Relaxed structures from a DFT study of Ti substituting for Si at the Σ11 (113)[1-10] symmetric tilt grain boundary in fluorite CoSi2

They can include metastable forms and reference structures, such as a clean host or a free molecule. Learned potentials proposed many of the starting structures, and made any amorphous part.

A slab (Co60Si119Ti, net moment 2.1 μB), relaxed in r2SCAN with the first 26 atoms held:
180
Lattice="9.3966 6.233 0 -5.638 6.233 0 0 0 36.9" pbc="T T F"
Si 1.898 6.158 16.86
Si 3.777 12.391 16.86
Si -1.894 6.297 16.988
Si 5.623 6.297 16.988
Co -0.006 2.196 17.152
Co 1.874 8.429 17.152
Si -3.769 4.502 17.34
Si 3.748 4.502 17.34
Si -0.004 4.662 17.339
Si 1.875 10.895 17.339
Co -3.834 6.801 18.39
Co 3.683 6.801 18.39
Co 0.057 6.857 18.439
Co 7.574 6.857 18.439
Si -1.757 2.994 18.504
Si 1.75 2.966 18.503
Si 0.123 9.226 18.504
Si 3.63 9.199 18.503
Si -3.775 4.689 19.567
Si 3.742 4.689 19.567
Si 0.009 4.753 19.599
Si 1.889 10.986 19.599
Si -1.894 6.41 19.857
Si 5.624 6.41 19.857
Si 0.006 0.122 19.954
Si 1.886 6.355 19.954
Si -0.052 3.313 6.475
Co 0.003 5.535 6.872
Co 7.566 5.7 6.875
Si 1.8 1.877 7.239
Si 3.755 7.554 7.249
Si 7.614 7.97 7.232
Si 0.007 7.77 7.327
Ti 3.74 10.077 7.332
Si -5.51 6.306 7.827
Si -1.816 6.141 8.007
Si 1.84 6.132 8.005
Si 5.642 6.157 7.977
Co -1.908 8.401 8.305
Co 1.912 8.41 8.329
Co 5.634 8.438 8.29
Co 0.012 2.199 8.583
Si -3.623 4.464 8.67
Si 0.009 4.43 8.826
Si 3.736 4.373 8.794
Si 1.747 10.66 8.753
Si -1.92 2.733 9.627
Si -0.006 8.948 9.567
Si 3.776 8.914 9.638
Si 1.906 2.747 9.664
Co 3.771 11.212 9.815
Co 5.588 5.003 9.942
Co -1.904 5.023 9.984
Co 1.914 5.027 9.979
Si 5.641 7.28 10.347
Si -0.003 0.99 10.449
Si -1.88 7.295 10.367
Si 1.871 7.288 10.366
Si -0.001 5.591 11.148
Si 7.525 5.56 11.099
Si -3.795 5.563 11.152
Si 3.761 5.58 11.201
Co 1.892 1.577 11.633
Co 0.001 7.846 11.582
Co 3.759 7.846 11.589
Co 7.492 7.802 11.611
Si 3.761 10.137 11.923
Si -1.89 3.86 11.982
Si 1.892 3.871 11.985
Si 5.618 3.887 11.97
Si -0.01 2.157 12.8
Si -1.869 8.394 12.824
Si 1.875 8.4 12.798
Si 5.629 8.387 12.82
Co -0.001 4.464 13.127
Co 1.881 10.71 13.104
Co -3.773 4.449 13.161
Co 3.754 4.451 13.193
Si -3.763 6.708 13.629
Si 0.007 6.723 13.598
Si 3.749 6.723 13.601
Si 7.515 6.718 13.625
Si -1.88 5.025 14.341
Si 1.867 5.034 14.35
Si 5.645 5.028 14.343
Si 3.744 11.259 14.338
Co -0.005 1.045 14.879
Co -1.873 7.258 14.884
Co 1.877 7.284 14.876
Co 5.631 7.264 14.884
Si 3.763 3.308 15.142
Si -0.011 3.353 15.068
Si 5.636 9.55 15.128
Si 1.874 9.592 15.054
Si 1.95 1.594 16.058
Si 3.824 7.829 16.06
Si -0.079 7.85 16.075
Si 7.432 7.85 16.077
Co -1.858 3.93 16.396
Co 1.846 3.878 16.385
Co 5.663 3.931 16.398
Co 3.724 10.113 16.381
Co 1.869 4.016 20.518
Co -1.876 4.078 20.499
Co 5.641 4.079 20.499
Co 3.748 10.249 20.518
Si 1.879 1.738 20.759
Si -0.006 8 20.758
Si 3.758 7.97 20.759
Si 7.511 8 20.758
Si -0.013 3.453 21.745
Si 3.764 3.459 21.744
Si 1.866 9.686 21.745
Si 5.643 9.692 21.744
Co -0.004 1.18 21.95
Co -1.882 7.414 21.931
Co 1.875 7.413 21.95
Co 5.636 7.415 21.93
Si -1.888 5.171 22.521
Si 1.877 5.164 22.509
Si 5.63 5.171 22.52
Si 3.756 11.397 22.509
Si -3.758 6.849 23.203
Si 3.76 6.848 23.203
Si -0.007 6.861 23.221
Si 7.511 6.861 23.22
Co -3.765 4.593 23.724
Co -0.001 4.601 23.704
Co 3.752 4.593 23.724
Co 1.878 10.835 23.704
Si -0.01 2.302 24.013
Si -1.891 8.521 24.03
Si 1.869 8.535 24.013
Si 5.626 8.521 24.029
Si -1.874 4.027 24.89
Si 1.869 4.009 24.887
Si 5.643 4.027 24.89
Si 3.748 10.242 24.887
Co 1.843 1.705 25.224
Co 3.723 7.938 25.224
Co 0.012 7.976 25.238
Co 7.529 7.976 25.238
Si -3.77 5.705 25.711
Si 0.032 5.728 25.675
Si 3.747 5.705 25.711
Si 7.55 5.728 25.675
Si -1.886 7.408 26.418
Si 5.631 7.408 26.418
Si -0.024 1.167 26.505
Si 1.855 7.4 26.505
Co 1.842 5.126 26.946
Co -1.815 5.177 26.904
Co 5.702 5.177 26.904
Co 3.721 11.358 26.946
Si 1.808 2.825 27.175
Si -1.876 2.875 27.232
Si 0.003 9.108 27.232
Si 3.687 9.057 27.175
Si -3.681 4.613 28.012
Si 3.836 4.613 28.012
Si -0.068 4.551 28.166
Si 1.812 10.784 28.166
Co -1.944 8.599 28.337
Co 5.573 8.599 28.337
Co -0.043 2.299 28.575
Co 1.836 8.532 28.575
Si 0.01 0.061 28.933
Si -1.862 6.331 28.938
Si 1.89 6.294 28.933
Si 5.656 6.331 28.937
Co 1.913 3.968 29.229
Co 3.792 10.201 29.23
Si 3.79 7.928 29.65
Si -0.124 8.047 29.569
Si 7.393 8.046 29.568
Si 1.911 1.695 29.65
Co -3.762 5.688 29.964
Co 3.756 5.688 29.964
Si 3.922 3.505 30.415
Si 5.803 9.738 30.415

A slab (Co60Si119Ti, net moment 2.2 μB), relaxed in r2SCAN with the first 26 atoms held:
180
Lattice="9.3966 6.233 0 -5.638 6.233 0 0 0 36.9" pbc="T T F"
Si 1.898 6.158 16.86
Si 3.777 12.391 16.86
Si -1.894 6.297 16.988
Si 5.623 6.297 16.988
Co -0.006 2.196 17.152
Co 1.874 8.429 17.152
Si -3.769 4.502 17.34
Si 3.748 4.502 17.34
Si -0.004 4.662 17.339
Si 1.875 10.895 17.339
Co -3.834 6.801 18.39
Co 3.683 6.801 18.39
Co 0.057 6.857 18.439
Co 7.574 6.857 18.439
Si -1.757 2.994 18.504
Si 1.75 2.966 18.503
Si 0.123 9.226 18.504
Si 3.63 9.199 18.503
Si -3.775 4.689 19.567
Si 3.742 4.689 19.567
Si 0.009 4.753 19.599
Si 1.889 10.986 19.599
Si -1.894 6.41 19.857
Si 5.624 6.41 19.857
Si 0.006 0.122 19.954
Si 1.886 6.355 19.954
Si -0.012 3.179 6.501
Co -0.019 5.408 6.881
Co 7.58 5.663 6.865
Si -0.027 7.623 7.077
Si 1.749 1.668 7.299
Ti 5.651 3.847 7.335
Si 7.612 7.931 7.268
Si 3.754 7.981 7.321
Si 5.618 6.276 7.813
Si -1.829 6.144 8.009
Si 1.81 6.131 7.979
Si -5.544 6.171 7.986
Co -1.903 8.411 8.255
Co 1.849 8.405 8.268
Co 5.63 8.452 8.327
Si 3.606 4.47 8.647
Co -0.002 2.156 8.662
Si -3.766 4.433 8.761
Si -0.008 4.385 8.846
Si 2.015 10.662 8.769
Si 1.93 2.748 9.645
Si -1.934 2.752 9.639
Si -0.025 8.903 9.607
Si 3.747 8.964 9.608
Co 5.617 4.984 9.798
Co -1.915 5.034 9.964
Co 1.897 5.037 9.985
Co 3.779 11.219 10.004
Si -1.898 7.301 10.348
Si 1.874 7.299 10.342
Si 5.625 7.265 10.331
Si 0.001 0.972 10.513
Si -0.008 5.587 11.149
Si 3.797 5.567 11.138
Si 7.468 5.564 11.109
Si -3.76 5.572 11.204
Co 1.904 1.6 11.639
Co -0.008 7.848 11.572
Co 3.754 7.818 11.582
Co 7.47 7.808 11.614
Si 5.629 3.907 11.913
Si -1.898 3.868 11.983
Si 1.885 3.88 11.985
Si 3.768 10.097 11.991
Si -0.017 2.163 12.806
Si -1.864 8.399 12.827
Si 1.873 8.392 12.79
Si 5.615 8.388 12.822
Co -0.008 4.467 13.13
Co 1.864 10.703 13.108
Co -3.759 4.443 13.197
Co 3.769 4.461 13.157
Si -3.761 6.71 13.632
Si 0.004 6.725 13.59
Si 3.746 6.721 13.601
Si 7.512 6.712 13.626
Si 1.874 5.031 14.335
Si 5.641 5.026 14.343
Si 3.739 11.257 14.343
Si -1.874 5.031 14.358
Co -0.006 1.044 14.878
Co -1.872 7.268 14.882
Co 1.872 7.281 14.873
Co 5.629 7.259 14.883
Si 3.768 3.321 15.127
Si -0.011 3.353 15.069
Si 5.638 9.54 15.145
Si 1.867 9.589 15.055
Si 1.949 1.595 16.059
Si 3.82 7.827 16.056
Si 7.433 7.849 16.074
Si -0.079 7.85 16.077
Co -1.857 3.927 16.403
Co 1.848 3.88 16.377
Co 5.661 3.931 16.398
Co 3.722 10.112 16.383
Co 1.869 4.016 20.517
Co -1.876 4.078 20.499
Co 5.64 4.078 20.499
Co 3.748 10.249 20.518
Si 1.878 1.738 20.76
Si -0.006 7.999 20.758
Si 3.758 7.971 20.759
Si 7.511 8 20.758
Si -0.013 3.453 21.745
Si 3.764 3.459 21.744
Si 1.866 9.686 21.745
Si 5.643 9.692 21.745
Co -0.004 1.18 21.95
Co -1.882 7.415 21.931
Co 1.876 7.413 21.949
Co 5.636 7.415 21.93
Si -1.887 5.171 22.521
Si 1.877 5.164 22.509
Si 5.63 5.171 22.52
Si 3.756 11.397 22.509
Si -3.758 6.849 23.203
Si 3.76 6.848 23.203
Si -0.006 6.861 23.22
Si 7.511 6.861 23.221
Co -3.765 4.593 23.724
Co -0.001 4.601 23.704
Co 3.752 4.593 23.724
Co 1.878 10.835 23.704
Si -0.01 2.301 24.013
Si -1.891 8.521 24.03
Si 1.869 8.535 24.013
Si 5.626 8.521 24.029
Si -1.874 4.027 24.89
Si 1.869 4.009 24.887
Si 5.643 4.027 24.89
Si 3.748 10.242 24.887
Co 1.843 1.705 25.224
Co 3.723 7.938 25.224
Co 0.012 7.976 25.238
Co 7.529 7.976 25.238
Si -3.77 5.705 25.711
Si 0.033 5.728 25.675
Si 3.747 5.705 25.711
Si 7.55 5.728 25.675
Si -1.886 7.408 26.418
Si 5.631 7.408 26.418
Si -0.024 1.167 26.505
Si 1.855 7.4 26.505
Co 1.842 5.125 26.946
Co -1.815 5.177 26.904
Co 5.702 5.177 26.904
Co 3.721 11.359 26.946
Si 1.808 2.824 27.175
Si -1.876 2.875 27.232
Si 0.004 9.108 27.232
Si 3.688 9.057 27.175
Si -3.681 4.613 28.012
Si 3.836 4.613 28.012
Si -0.068 4.551 28.166
Si 1.812 10.784 28.167
Co -1.944 8.599 28.337
Co 5.573 8.599 28.337
Co -0.043 2.299 28.575
Co 1.837 8.532 28.575
Si 0.01 0.061 28.933
Si -1.862 6.331 28.938
Si 1.89 6.294 28.933
Si 5.655 6.331 28.938
Co 1.912 3.967 29.229
Co 3.792 10.201 29.229
Si 1.911 1.695 29.65
Si -0.124 8.047 29.569
Si 7.393 8.047 29.569
Si 3.79 7.928 29.65
Co -3.761 5.688 29.964
Co 3.756 5.688 29.963
Si 3.923 3.505 30.415
Si 5.802 9.738 30.415

A slab (Co60Si119Ti, net moment 1.2 μB), relaxed in r2SCAN with the first 26 atoms held:
180
Lattice="9.3966 6.233 0 -5.638 6.233 0 0 0 36.9" pbc="T T F"
Si 1.898 6.158 16.86
Si 3.777 12.391 16.86
Si -1.894 6.297 16.988
Si 5.623 6.297 16.988
Co -0.006 2.196 17.152
Co 1.874 8.429 17.152
Si -3.769 4.502 17.34
Si 3.748 4.502 17.34
Si -0.004 4.662 17.339
Si 1.875 10.895 17.339
Co -3.834 6.801 18.39
Co 3.683 6.801 18.39
Co 0.057 6.857 18.439
Co 7.574 6.857 18.439
Si -1.757 2.994 18.504
Si 1.75 2.966 18.503
Si 0.123 9.226 18.504
Si 3.63 9.199 18.503
Si -3.775 4.689 19.567
Si 3.742 4.689 19.567
Si 0.009 4.753 19.599
Si 1.889 10.986 19.599
Si -1.894 6.41 19.857
Si 5.624 6.41 19.857
Si 0.006 0.122 19.954
Si 1.886 6.355 19.954
Si -0.241 3.573 6.499
Si 2.051 9.504 6.517
Co 7.644 5.569 6.815
Co -0.246 5.789 6.966
Si 0.217 8.058 7.124
Si 1.854 2.008 7.198
Si 7.527 7.877 7.217
Si 3.671 7.797 7.365
Si 5.762 6.183 7.902
Si -2.147 5.965 8.003
Si 1.756 6.256 7.992
Si 3.762 12.403 8.029
Co -1.828 8.206 8.14
Co 5.633 8.4 8.348
Co 0.023 2.186 8.391
Ti 3.745 4.447 8.399
Co 1.903 8.475 8.65
Si -3.814 4.398 8.74
Si -0.065 4.476 8.805
Si 1.911 10.715 8.774
Si -0.108 8.963 9.537
Si -1.894 2.721 9.596
Si 1.953 2.708 9.574
Si 3.826 8.973 9.658
Co 1.892 4.959 9.896
Co 5.585 4.992 9.866
Co -1.939 4.975 10.035
Co 3.772 11.264 9.999
Si -1.889 7.252 10.323
Si -0.001 1.06 10.394
Si 5.64 7.257 10.356
Si 1.888 7.194 10.459
Si 3.753 5.548 11.103
Si -0.013 5.563 11.14
Si 7.486 5.577 11.128
Si -3.777 5.574 11.216
Co 1.9 1.611 11.584
Co -0.029 7.832 11.569
Co 3.782 7.807 11.632
Co 7.505 7.817 11.601
Si 5.622 3.885 11.932
Si -1.894 3.847 12.013
Si 1.878 3.891 11.95
Si 3.767 10.096 11.994
Si 0.003 2.16 12.794
Si -1.88 8.398 12.809
Si 1.867 8.39 12.795
Si 5.643 8.393 12.832
Co 0 4.465 13.132
Co 1.866 10.693 13.116
Co -3.766 4.448 13.205
Co 3.756 4.46 13.15
Si -3.764 6.723 13.604
Si 0.001 6.719 13.599
Si 3.751 6.709 13.628
Si 7.519 6.712 13.612
Si 1.872 5.026 14.34
Si 5.638 5.021 14.341
Si 3.738 11.259 14.348
Si -1.875 5.03 14.357
Co -0.003 1.045 14.873
Co -1.876 7.27 14.872
Co 1.869 7.279 14.873
Co 5.638 7.256 14.885
Si 3.761 3.322 15.123
Si -0.008 3.352 15.067
Si 5.641 9.538 15.149
Si 1.865 9.587 15.062
Si 1.947 1.595 16.051
Si 3.823 7.826 16.056
Si 7.438 7.846 16.076
Si -0.083 7.852 16.074
Co -1.856 3.928 16.403
Co 1.847 3.878 16.381
Co 5.659 3.93 16.398
Co 3.723 10.111 16.384
Co 1.869 4.016 20.518
Co -1.876 4.078 20.5
Co 5.641 4.078 20.499
Co 3.748 10.249 20.518
Si 1.879 1.738 20.759
Si -0.006 7.999 20.758
Si 3.758 7.971 20.759
Si 7.511 8 20.758
Si -0.013 3.454 21.746
Si 3.764 3.46 21.745
Si 1.866 9.687 21.746
Si 5.643 9.693 21.745
Co -0.004 1.181 21.949
Co -1.881 7.415 21.93
Co 1.876 7.413 21.95
Co 5.636 7.415 21.931
Si -1.888 5.171 22.521
Si 1.877 5.164 22.51
Si 5.63 5.171 22.52
Si 3.756 11.397 22.509
Si -3.758 6.849 23.203
Si 3.76 6.849 23.203
Si -0.007 6.862 23.221
Si 7.511 6.862 23.221
Co -3.765 4.594 23.724
Co -0.001 4.602 23.704
Co 3.752 4.594 23.724
Co 1.878 10.835 23.704
Si -0.01 2.302 24.013
Si -1.891 8.521 24.03
Si 1.869 8.535 24.013
Si 5.626 8.521 24.03
Si -1.874 4.028 24.89
Si 1.869 4.01 24.887
Si 5.643 4.028 24.89
Si 3.748 10.243 24.887
Co 1.844 1.705 25.225
Co 3.723 7.938 25.225
Co 0.012 7.976 25.238
Co 7.529 7.976 25.238
Si -3.77 5.706 25.711
Si 0.033 5.729 25.675
Si 3.747 5.706 25.711
Si 7.55 5.729 25.675
Si -1.886 7.408 26.418
Si 5.632 7.408 26.418
Si -0.024 1.168 26.505
Si 1.855 7.401 26.505
Co 1.842 5.126 26.947
Co -1.815 5.177 26.904
Co 5.702 5.177 26.904
Co 3.721 11.359 26.946
Si 1.808 2.825 27.176
Si -1.876 2.876 27.232
Si 0.004 9.109 27.232
Si 3.688 9.058 27.176
Si -3.681 4.613 28.012
Si 3.836 4.613 28.012
Si -0.068 4.551 28.167
Si 1.812 10.785 28.167
Co -1.944 8.6 28.337
Co 5.573 8.6 28.337
Co -0.042 2.3 28.575
Co 1.837 8.533 28.575
Si 0.01 0.061 28.933
Si -1.862 6.332 28.938
Si 1.89 6.294 28.933
Si 5.656 6.332 28.938
Co 1.912 3.968 29.23
Co 3.792 10.201 29.23
Si 3.791 7.928 29.65
Si -0.124 8.047 29.569
Si 7.393 8.047 29.57
Si 1.911 1.696 29.651
Co -3.762 5.688 29.964
Co 3.756 5.688 29.964
Si 3.922 3.505 30.415
Si 5.802 9.739 30.415

A slab (Co60Si119Ti, net moment 0.8 μB), relaxed in r2SCAN with the first 26 atoms held:
180
Lattice="9.3966 6.233 0 -5.638 6.233 0 0 0 36.9" pbc="T T F"
Si 1.898 6.158 16.86
Si 3.777 12.391 16.86
Si -1.894 6.297 16.988
Si 5.623 6.297 16.988
Co -0.006 2.196 17.152
Co 1.874 8.429 17.152
Si -3.769 4.502 17.34
Si 3.748 4.502 17.34
Si -0.004 4.662 17.339
Si 1.875 10.895 17.339
Co -3.834 6.801 18.39
Co 3.683 6.801 18.39
Co 0.057 6.857 18.439
Co 7.574 6.857 18.439
Si -1.757 2.994 18.504
Si 1.75 2.966 18.503
Si 0.123 9.226 18.504
Si 3.63 9.199 18.503
Si -3.775 4.689 19.567
Si 3.742 4.689 19.567
Si 0.009 4.753 19.599
Si 1.889 10.986 19.599
Si -1.894 6.41 19.857
Si 5.624 6.41 19.857
Si 0.006 0.122 19.954
Si 1.886 6.355 19.954
Si -0.049 3.314 6.475
Co 0.003 5.536 6.873
Co 7.564 5.702 6.874
Si 1.799 1.879 7.237
Si 3.754 7.556 7.249
Si 7.614 7.972 7.232
Si 0.006 7.77 7.328
Ti 3.74 10.079 7.332
Si -5.511 6.307 7.828
Si -1.815 6.141 8.007
Si 1.84 6.133 8.005
Si 5.643 6.159 7.978
Co -1.909 8.402 8.305
Co 1.911 8.411 8.33
Co 5.634 8.44 8.289
Co 0.011 2.201 8.583
Si -3.623 4.466 8.669
Si 0.009 4.431 8.826
Si 3.736 4.373 8.794
Si 1.746 10.661 8.752
Si -1.92 2.734 9.627
Si -0.006 8.949 9.567
Si 3.776 8.914 9.637
Si 1.905 2.748 9.664
Co 3.771 11.212 9.814
Co 5.587 5.004 9.941
Co -1.905 5.023 9.984
Co 1.913 5.027 9.978
Si 5.641 7.281 10.347
Si -0.003 0.991 10.449
Si -1.881 7.296 10.367
Si 1.871 7.289 10.366
Si -0.001 5.592 11.148
Si 7.524 5.561 11.1
Si -3.795 5.563 11.152
Si 3.761 5.58 11.201
Co 1.892 1.578 11.633
Co 0.001 7.846 11.582
Co 3.759 7.847 11.589
Co 7.492 7.803 11.611
Si 3.76 10.138 11.922
Si -1.89 3.861 11.982
Si 1.892 3.872 11.984
Si 5.618 3.888 11.97
Si -0.01 2.158 12.8
Si -1.869 8.394 12.824
Si 1.875 8.4 12.798
Si 5.629 8.387 12.82
Co -0.001 4.464 13.127
Co 1.881 10.71 13.104
Co -3.773 4.449 13.161
Co 3.754 4.452 13.193
Si -3.763 6.708 13.629
Si 0.007 6.723 13.598
Si 3.749 6.724 13.601
Si 7.514 6.718 13.624
Si -1.88 5.025 14.341
Si 1.867 5.034 14.35
Si 5.645 5.029 14.343
Si 3.744 11.259 14.338
Co -0.006 1.045 14.879
Co -1.873 7.258 14.884
Co 1.877 7.284 14.876
Co 5.631 7.265 14.884
Si 3.763 3.308 15.141
Si -0.011 3.353 15.068
Si 5.636 9.55 15.128
Si 1.873 9.593 15.054
Si 1.95 1.594 16.058
Si 3.824 7.829 16.06
Si -0.079 7.85 16.075
Si 7.432 7.85 16.077
Co -1.858 3.93 16.396
Co 1.846 3.878 16.385
Co 5.663 3.931 16.398
Co 3.724 10.114 16.381
Co 1.869 4.016 20.518
Co -1.876 4.078 20.499
Co 5.641 4.079 20.499
Co 3.748 10.249 20.518
Si 1.878 1.738 20.759
Si -0.006 8 20.758
Si 3.758 7.97 20.759
Si 7.511 7.999 20.758
Si -0.013 3.453 21.745
Si 3.764 3.459 21.744
Si 1.866 9.686 21.745
Si 5.643 9.692 21.744
Co -1.882 7.415 21.931
Co 1.875 7.413 21.95
Co 5.636 7.415 21.93
Co -0.004 1.18 21.95
Si -1.888 5.171 22.521
Si 1.877 5.164 22.509
Si 5.629 5.171 22.52
Si 3.756 11.396 22.509
Si -3.758 6.848 23.203
Si 3.76 6.848 23.203
Si -0.007 6.861 23.221
Si 7.511 6.861 23.221
Co -3.765 4.593 23.724
Co -0.002 4.601 23.704
Co 3.753 4.593 23.724
Co 1.878 10.834 23.704
Si -0.01 2.301 24.013
Si -1.891 8.521 24.03
Si 1.869 8.535 24.013
Si 5.626 8.521 24.03
Si -1.875 4.027 24.89
Si 1.869 4.009 24.886
Si 5.643 4.027 24.89
Si 3.748 10.242 24.886
Co 1.843 1.705 25.225
Co 3.723 7.937 25.224
Co 0.011 7.976 25.238
Co 7.529 7.976 25.238
Si -3.77 5.705 25.711
Si 0.033 5.728 25.675
Si 3.747 5.705 25.711
Si 7.55 5.728 25.675
Si -1.886 7.407 26.418
Si 5.631 7.407 26.418
Si -0.024 1.166 26.504
Si 1.855 7.399 26.504
Co 1.842 5.125 26.945
Co -1.815 5.177 26.905
Co 5.702 5.177 26.905
Co 3.722 11.358 26.945
Si 1.807 2.823 27.176
Si -1.876 2.875 27.232
Si 0.004 9.108 27.232
Si 3.686 9.056 27.176
Si -3.681 4.614 28.016
Si 3.836 4.614 28.015
Si -0.068 4.549 28.166
Si 1.812 10.782 28.166
Co -1.945 8.6 28.337
Co 5.573 8.6 28.336
Co -0.043 2.296 28.575
Co 1.836 8.529 28.575
Si 0.014 0.059 28.932
Si -1.862 6.332 28.939
Si 1.893 6.292 28.932
Si 5.655 6.332 28.939
Co 1.911 3.969 29.23
Co 3.791 10.202 29.231
Si -0.124 8.045 29.567
Si 7.393 8.045 29.568
Si 1.912 1.697 29.656
Si 3.792 7.93 29.656
Co -3.76 5.688 29.97
Co 3.757 5.688 29.97
Si 3.921 3.503 30.416
Si 5.8 9.736 30.417

A slab (Co60Si119Ti, net moment 1 μB), relaxed in r2SCAN with the first 26 atoms held:
180
Lattice="9.3966 6.233 0 -5.638 6.233 0 0 0 36.9" pbc="T T F"
Si 1.898 6.158 16.86
Si 3.777 12.391 16.86
Si -1.894 6.297 16.988
Si 5.623 6.297 16.988
Co -0.006 2.196 17.152
Co 1.874 8.429 17.152
Si -3.769 4.502 17.34
Si 3.748 4.502 17.34
Si -0.004 4.662 17.339
Si 1.875 10.895 17.339
Co -3.834 6.801 18.39
Co 3.683 6.801 18.39
Co 0.057 6.857 18.439
Co 7.574 6.857 18.439
Si -1.757 2.994 18.504
Si 1.75 2.966 18.503
Si 0.123 9.226 18.504
Si 3.63 9.199 18.503
Si -3.775 4.689 19.567
Si 3.742 4.689 19.567
Si 0.009 4.753 19.599
Si 1.889 10.986 19.599
Si -1.894 6.41 19.857
Si 5.624 6.41 19.857
Si 0.006 0.122 19.954
Si 1.886 6.355 19.954
Si -0.011 3.179 6.5
Co -0.019 5.409 6.881
Co 7.58 5.664 6.863
Si -0.027 7.624 7.077
Si 1.749 1.668 7.3
Ti 5.652 3.848 7.334
Si 7.612 7.932 7.268
Si 3.754 7.979 7.32
Si 5.617 6.275 7.813
Si -1.829 6.145 8.008
Si 1.81 6.131 7.978
Si -5.544 6.172 7.986
Co -1.902 8.412 8.255
Co 1.849 8.404 8.268
Co 5.63 8.453 8.327
Si 3.607 4.47 8.646
Co -0.002 2.156 8.662
Si -3.766 4.433 8.76
Si -0.008 4.385 8.846
Si 2.016 10.663 8.768
Si 1.93 2.748 9.644
Si -1.934 2.751 9.639
Si -0.025 8.903 9.607
Si 3.747 8.964 9.608
Co 5.617 4.983 9.798
Co -1.915 5.034 9.964
Co 1.897 5.037 9.985
Co 3.78 11.219 10.003
Si -1.898 7.301 10.348
Si 1.875 7.298 10.342
Si 5.625 7.265 10.33
Si 0.001 0.972 10.513
Si -0.008 5.587 11.149
Si 3.797 5.567 11.138
Si 7.468 5.564 11.108
Si -3.76 5.572 11.204
Co 1.905 1.6 11.638
Co -0.008 7.848 11.572
Co 3.754 7.818 11.582
Co 7.47 7.807 11.613
Si 5.629 3.906 11.912
Si -1.898 3.868 11.983
Si 1.885 3.88 11.985
Si 3.768 10.096 11.99
Si -0.017 2.163 12.806
Si -1.864 8.399 12.827
Si 1.874 8.392 12.79
Si 5.615 8.388 12.822
Co -0.008 4.467 13.13
Co 1.864 10.703 13.108
Co -3.759 4.443 13.197
Co 3.769 4.461 13.157
Si -3.76 6.71 13.632
Si 0.004 6.725 13.59
Si 3.746 6.721 13.601
Si 7.512 6.712 13.626
Si 1.874 5.031 14.335
Si 5.641 5.026 14.343
Si 3.739 11.257 14.343
Si -1.874 5.031 14.358
Co -0.006 1.044 14.878
Co -1.872 7.268 14.882
Co 1.872 7.281 14.873
Co 5.629 7.26 14.883
Si 3.768 3.321 15.127
Si -0.011 3.353 15.069
Si 5.638 9.54 15.145
Si 1.868 9.589 15.055
Si 1.949 1.595 16.059
Si 3.82 7.827 16.056
Si 7.433 7.849 16.074
Si -0.079 7.85 16.077
Co -1.857 3.927 16.403
Co 1.848 3.88 16.377
Co 5.661 3.931 16.398
Co 3.722 10.112 16.383
Co 1.869 4.016 20.517
Co -1.876 4.078 20.499
Co 5.64 4.078 20.498
Co 3.748 10.249 20.518
Si 1.878 1.738 20.76
Si -0.006 7.999 20.758
Si 3.758 7.971 20.759
Si 7.511 8 20.758
Si -0.013 3.453 21.745
Si 3.764 3.459 21.744
Si 1.866 9.686 21.745
Si 5.643 9.692 21.744
Co -0.004 1.18 21.95
Co -1.882 7.415 21.93
Co 1.876 7.413 21.949
Co 5.636 7.415 21.93
Si -1.888 5.171 22.521
Si 1.877 5.164 22.509
Si 5.63 5.171 22.52
Si 3.756 11.397 22.51
Si -3.758 6.849 23.203
Si 3.76 6.849 23.203
Si -0.007 6.861 23.22
Si 7.511 6.861 23.221
Co -3.765 4.594 23.724
Co -0.001 4.601 23.703
Co 3.753 4.593 23.724
Co 1.878 10.834 23.703
Si -0.01 2.301 24.013
Si -1.891 8.521 24.03
Si 1.87 8.535 24.013
Si 5.626 8.521 24.029
Si -1.874 4.027 24.89
Si 1.869 4.009 24.886
Si 5.643 4.027 24.889
Si 3.748 10.242 24.886
Co 1.844 1.705 25.225
Co 3.723 7.938 25.225
Co 0.012 7.976 25.238
Co 7.529 7.976 25.238
Si -3.77 5.705 25.711
Si 0.033 5.728 25.675
Si 3.747 5.705 25.711
Si 7.55 5.728 25.675
Si -1.886 7.407 26.418
Si 5.631 7.407 26.418
Si -0.024 1.166 26.504
Si 1.855 7.399 26.504
Co 1.842 5.125 26.945
Co -1.815 5.176 26.904
Co 5.702 5.176 26.904
Co 3.721 11.358 26.945
Si 1.808 2.824 27.177
Si -1.876 2.875 27.232
Si 0.004 9.108 27.232
Si 3.687 9.057 27.176
Si -3.681 4.613 28.015
Si 3.836 4.613 28.015
Si -0.067 4.549 28.167
Si 1.812 10.783 28.167
Co -1.944 8.599 28.337
Co 5.573 8.599 28.337
Co -0.043 2.297 28.574
Co 1.836 8.53 28.574
Si 0.012 0.059 28.933
Si -1.862 6.331 28.939
Si 1.891 6.292 28.933
Si 5.655 6.331 28.939
Co 1.913 3.968 29.231
Co 3.792 10.201 29.231
Si -0.123 8.045 29.567
Si 7.394 8.045 29.567
Si 1.912 1.696 29.654
Si 3.791 7.929 29.654
Co -3.76 5.688 29.969
Co 3.757 5.688 29.969
Si 3.923 3.504 30.416
Si 5.802 9.736 30.416
